Relaxed crystal structures

CaCdS2 (P3m1), relaxed in r2SCAN:
{"group": "P3m1", "cell": {"a": 4.102, "c": 6.776}, "sites": [["Ca", "1a", 0, 0, 0], ["S", "1b", "1/3", "2/3", 0.278], ["Cd", "1c", "2/3", "1/3", 0.4514], ["S", "1c", "2/3", "1/3", 0.8089]]}

NaYCd2S4 (P-3m1), relaxed in r2SCAN:
{"group": "P-3m1", "cell": {"a": 4.048, "c": 13.59}, "sites": [["Y", "1a", 0, 0, 0], ["Na", "1b", 0, 0, 0.5], ["S", "2d", "1/3", "2/3", 0.1056], ["Cd", "2d", "1/3", "2/3", 0.2915], ["S", "2d", "2/3", "1/3", 0.3681]]}

Mg2Cd2SeS3 (R3m), relaxed in r2SCAN:
{"group": "R3m", "cell": {"a": 4.122, "c": 40.507}, "sites": [["Mg", "3a", 0, 0, 0], ["S", "3a", 0, 0, 0.0606], ["Cd", "3a", 0, 0, 0.2527], ["S", "3a", 0, 0, 0.3154], ["Cd", "3a", 0, 0, 0.4944], ["Se", "3a", 0, 0, 0.5597], ["Mg", "3a", 0, 0, 0.7456], ["S", "3a", 0, 0, 0.806]]}

Mg4HgCd4S9 (P3m1), relaxed in r2SCAN:
{"group": "P3m1", "cell": {"a": 4.092, "c": 30.107}, "sites": [["Mg", "1a", 0, 0, 0], ["S", "1a", 0, 0, 0.0815], ["Mg", "1b", "1/3", "2/3", 0.1069], ["S", "1b", "1/3", "2/3", 0.1883], ["Mg", "1c", "2/3", "1/3", 0.2139], ["S", "1c", "2/3", "1/3", 0.2953], ["Mg", "1a", 0, 0, 0.3205], ["S", "1a", 0, 0, 0.4017], ["Cd", "1b", "1/3", "2/3", 0.4318], ["S", "1b", "1/3", "2/3", 0.5161], ["Cd", "1c", "2/3", "1/3", 0.5459], ["S", "1c", "2/3", "1/3", 0.6302], ["Hg", "1a", 0, 0, 0.6618], ["S", "1a", 0, 0, 0.7465], ["Cd", "1b", "1/3", "2/3", 0.776], ["S", "1b", "1/3", "2/3", 0.8605], ["Cd", "1c", "2/3", "1/3", 0.8906], ["S", "1c", "2/3", "1/3", 0.9752]]}

Mg6Cd2SeS7 (P3m1), relaxed in r2SCAN:
{"group": "P3m1", "cell": {"a": 4.083, "c": 26.32}, "sites": [["Mg", "1a", 0, 0, 0], ["S", "1a", 0, 0, 0.0933], ["Mg", "1b", "1/3", "2/3", 0.1213], ["S", "1b", "1/3", "2/3", 0.2145], ["Mg", "1a", 0, 0, 0.2425], ["S", "1a", 0, 0, 0.3358], ["Mg", "1b", "1/3", "2/3", 0.3638], ["S", "1b", "1/3", "2/3", 0.457], ["Mg", "1a", 0, 0, 0.485], ["S", "1a", 0, 0, 0.5783], ["Mg", "1b", "1/3", "2/3", 0.606], ["S", "1b", "1/3", "2/3", 0.6995], ["Cd", "1a", 0, 0, 0.7335], ["Se", "1a", 0, 0, 0.8344], ["Cd", "1b", "1/3", "2/3", 0.8757], ["S", "1b", "1/3", "2/3", 0.9724]]}

Mg8Cd2SeS9 (P3m1), relaxed in r2SCAN:
{"group": "P3m1", "cell": {"a": 4.073, "c": 32.774}, "sites": [["Mg", "1a", 0, 0, 0], ["S", "1a", 0, 0, 0.0749], ["Mg", "1b", "1/3", "2/3", 0.0976], ["S", "1b", "1/3", "2/3", 0.1725], ["Mg", "1a", 0, 0, 0.1952], ["S", "1a", 0, 0, 0.2701], ["Mg", "1b", "1/3", "2/3", 0.2928], ["S", "1b", "1/3", "2/3", 0.3677], ["Mg", "1a", 0, 0, 0.3903], ["S", "1a", 0, 0, 0.4653], ["Mg", "1b", "1/3", "2/3", 0.4879], ["S", "1b", "1/3", "2/3", 0.5628], ["Mg", "1a", 0, 0, 0.5855], ["S", "1a", 0, 0, 0.6604], ["Mg", "1b", "1/3", "2/3", 0.6829], ["S", "1b", "1/3", "2/3", 0.758], ["Cd", "1a", 0, 0, 0.7856], ["Se", "1a", 0, 0, 0.8666], ["Cd", "1b", "1/3", "2/3", 0.9], ["S", "1b", "1/3", "2/3", 0.9776]]}

Mg4Cd2SeS5 (P3m1), relaxed in r2SCAN:
{"group": "P3m1", "cell": {"a": 4.102, "c": 19.863}, "sites": [["Mg", "1a", 0, 0, 0], ["S", "1a", 0, 0, 0.1236], ["Mg", "1b", "1/3", "2/3", 0.1601], ["S", "1b", "1/3", "2/3", 0.2836], ["Mg", "1a", 0, 0, 0.3202], ["S", "1a", 0, 0, 0.4436], ["Mg", "1b", "1/3", "2/3", 0.4799], ["S", "1b", "1/3", "2/3", 0.6037], ["Cd", "1a", 0, 0, 0.648], ["Se", "1a", 0, 0, 0.7818], ["Cd", "1b", "1/3", "2/3", 0.8357], ["S", "1b", "1/3", "2/3", 0.9639]]}

Mg7Cd3Se2S8 (P3m1), relaxed in r2SCAN:
{"group": "P3m1", "cell": {"a": 4.104, "c": 33.087}, "sites": [["Mg", "1a", 0, 0, 0], ["S", "1a", 0, 0, 0.0742], ["Mg", "1b", "1/3", "2/3", 0.096], ["S", "1b", "1/3", "2/3", 0.1702], ["Mg", "1a", 0, 0, 0.192], ["S", "1a", 0, 0, 0.2662], ["Mg", "1b", "1/3", "2/3", 0.288], ["S", "1b", "1/3", "2/3", 0.3621], ["Mg", "1a", 0, 0, 0.384], ["S", "1a", 0, 0, 0.4581], ["Mg", "1b", "1/3", "2/3", 0.48], ["S", "1b", "1/3", "2/3", 0.5541], ["Mg", "1a", 0, 0, 0.5758], ["S", "1a", 0, 0, 0.6501], ["Cd", "1b", "1/3", "2/3", 0.6766], ["Se", "1b", "1/3", "2/3", 0.757], ["Cd", "1a", 0, 0, 0.7891], ["Se", "1a", 0, 0, 0.8692], ["Cd", "1b", "1/3", "2/3", 0.9015], ["S", "1b", "1/3", "2/3", 0.9784]]}

Mg6Cd2SeS7 (P-4m2), relaxed in r2SCAN:
{"group": "P-4m2", "cell": {"a": 4.071, "c": 22.912}, "sites": [["Se", "1a", 0, 0, 0], ["Cd", "2g", 0, 0.5, 0.0724], ["S", "2f", 0.5, 0.5, 0.1388], ["Mg", "2g", 0, 0.5, 0.8014], ["S", "2e", 0, 0, 0.2589], ["Mg", "2g", 0, 0.5, 0.3191], ["S", "2f", 0.5, 0.5, 0.3794], ["Mg", "2g", 0, 0.5, 0.5603], ["S", "1d", 0, 0, 0.5]]}

Mg6Cd2SeS7 (I4/mmm), relaxed in r2SCAN:
{"group": "I4/mmm", "cell": {"a": 7.518, "c": 10.644}, "sites": [["Se", "2a", 0, 0, 0], ["S", "2b", 0, 0, 0.5], ["S", "4c", 0, 0.5, 0], ["S", "8f", 0.25, 0.25, 0.25], ["Cd", "4e", 0, 0, 0.2529], ["Mg", "8h", 0.2533, 0.2533, 0], ["Mg", "4d", 0, 0.5, 0.25]]}
